Crystal record: BaMn2P2O (P4/mmm)

BaMn2P2O was modelled from BaMn2As2O (P4/mmm; itself a constructed crystal) by replacing As by P.

We optimised the atoms and lattice with plane-wave PBEsol in our DFT code, keeping the symmetry. We then ran AM05+U+SOC (VASP; U = 3.9 eV on Mn d) on the result. For comparison we relaxed it with the machine-learned potential SevenNet-l3i5.

Computing times, on virtual CPUs of a shared AMD EPYC server
Method | k-points | One run
PBEsol (our DFT code) | 7×7×2 | 37 s on 1 CPU
AM05+U+SOC (VASP) | 7×7×2 | not given
HSE06 (VASP) | 4×4×1 | not given
SevenNet-l3i5 | n/a | under 1 s on 1 CPU
PBEsol+DMFT (w2dynamics) | 10×10×6 | not given
One run is the wall time to compute the 12-atom cell from scratch, at fixed geometry with those k-points, plus any analysis of its bands, orbitals and charges, which differs between methods. DMFT's k-points and times are for primitive cells, which can have fewer atoms, and one run covers its bands and all the iterations of its loop.

The formation energy's elemental references include antiferromagnetic fcc Mn and orthorhombic P. The density of states is a broadened average over interpolated bands, and can be 20% or more from the value at the Fermi level itself. Bulk BaMn2P2O was computed with one antiparallel order, which can lower its symmetry. At its relaxed geometry under PBEsol, the parallel order ends within 15 meV per magnetic atom, so the true order is left open.

Formation energy (eV/atom): PBEsol gives −0.998
Volume per atom (Å³): PBEsol gives 16.04, SevenNet-l3i5 gives 17.27
Bulk modulus (GPa): PBEsol gives 72, SevenNet-l3i5 gives 101
Density of states within 0.4 eV of E_F (states/eV per atom): PBEsol gives 0.67, AM05+U+SOC gives 0.38
Shear modulus (GPa): PBEsol gives 48, SevenNet-l3i5 gives 36

It has no band gap in PBEsol, and the states at the Fermi level are mainly Mn d. r2SCAN in our DFT code has no result, as it relaxes the parent to another structure. MS1 in the program VASP has no result, as it relaxes the parent to another structure. Dynamical mean-field theory (PBEsol+DMFT in w2dynamics; U = 6.8 eV and J = 0.76 eV on Mn d; a static U of 8 eV on O p and 2 eV on P p) describes the paramagnet at 600 K. Such results depend on U and J, and some true Mott insulators stay metals. The paramagnet is a bad metal, in which d electrons of Mn scatter too strongly to form quasiparticles, so it has no mass enhancement. It has unscreened d moments of up to 3.2 μB.

At 0 K, PBEsol finds no imaginary vibration at the zone centre.

data_BaMn2P2O
_symmetry_space_group_name_H-M 'P4/mmm'
_symmetry_Int_Tables_number 123
_cell_length_a 3.967
_cell_length_b 3.967
_cell_length_c 6.116
_cell_angle_alpha 90
_cell_angle_beta 90
_cell_angle_gamma 90
loop_
_atom_site_label
_atom_site_fract_x
_atom_site_fract_y
_atom_site_fract_z
O1 0 0 0.5
Mn1 0 0.5 0.5
P1 0.5 0.5 0.2701
Ba1 0 0 0